Hf4CoP (I422)

Hf4CoP was modelled from Ta4CoP (I422; itself a constructed crystal) by replacing Ta by Hf.

Method
r2SCAN: meta-GGA DFT (our DFT code), gave the structure
HSE06: hybrid DFT (our DFT code), relaxed for itself

Computing times, on virtual CPUs of a shared Intel Xeon server
Method | k-points | One run
r2SCAN (our DFT code) | 10×10×10 | 2.1 min on 2 CPUs
TM (VASP) | 10×10×10 | not given
r2SCAN+SOC (our DFT code) | 10×10×10 | 3.7 min on 4 CPUs
HSE06 (our DFT code) | 8×8×8 | 3.1 min on 8 CPUs
HISS (our DFT code) | 8×8×8 | 3.8 min on 8 CPUs
PBEsol+DMFT (w2dynamics) | 10×10×10 | not given
One run is the wall time to compute the 6-atom cell from scratch, at fixed geometry with those k-points, plus any analysis of its bands, orbitals and charges, which differs between methods. DMFT's k-points and times are for primitive cells, which can have fewer atoms, and one run covers its bands and all the iterations of its loop.

The properties listed below are for a state with no moment on Co. The formation energy's elemental references include orthorhombic P. The plasma energy is the unscreened one, from the bands' slopes on the Fermi surface, which was sampled on a fine grid of its own, and not on the k-mesh. It is not the plasmon's energy, which is shifted by transitions between bands. Among metals that have been measured, Drude fits to optical data mostly come within 10% of such values for simple and noble metals. They are up to about 40% lower for transition metals and their compounds, and lower still for strongly correlated ones. The mean over directions is a root mean square. Spin-orbit coupling can matter with Hf: in tests on metals with 5d elements, it lowered the plasma energy by 5% typically and 17% at most. The product ρλ of resistivity and mean free path follows from the Fermi surface alone, which was sampled on a fine grid of its own, and not on the k-mesh. It assumes one mean free path λ for all electrons, and gives neither ρ nor λ by itself. The smaller it is, the less resistivity a thin film's or wire's surfaces add. As a guide to real films it is rough: among metals that have been measured, fits to resistivity against thickness match it for some, and are larger for most, at times tenfold. The mean over directions is a harmonic one. Spin-orbit coupling can matter with Hf: in tests on W and Pt, it raised ρλ by 10 to 25%. HSE06 tends to make a metal's bands too wide and its moments too large, so a GGA is often nearer to measurement.

Structure
The crystal is tetragonal (I422). Its primitive cell in POSCAR format:
Hf4CoP
1.0
-3.1339 3.1339 2.6918
3.1339 -3.1339 2.6918
3.1339 3.1339 -2.6918
P Co Hf
1 1 4
Direct
0.5 0.5 0
0 0 0
0.9152 0.4152 0.8305
0.4152 0.5848 0.5
0.5848 0.0848 0.1695
0.0848 0.9152 0.5

Properties
Property | Method and value
Formation energy (eV/atom) | r2SCAN gives −0.645, HSE06 gives −0.560
Volume per atom (Å³) | r2SCAN gives 17.62, HSE06 gives 17.71
Drude plasma energy (mean over directions), in eV | r2SCAN gives 2.39
Resistivity times mean free path, ρλ (mean over directions), in 10⁻¹⁶ Ω m² | r2SCAN gives 19.9

It has no band gap in r2SCAN. It has none in HSE06 or HISS either. Dynamical mean-field theory (PBEsol+DMFT in w2dynamics; U = 7.3 eV and J = 0.88 eV on Co d; a static U of 2 eV on P p) describes the paramagnet at 600 K. Such results depend on U and J, and some true Mott insulators stay metals. The paramagnet is a Fermi liquid. It has a mass enhancement of 1.1 and no large unscreened d moment.

Stability
At 0 K, r2SCAN finds an imaginary vibration in a supercell of 384 atoms, which may only come from too few k-points, though PBEsol in our DFT code finds no imaginary vibration in a supercell of 384 atoms.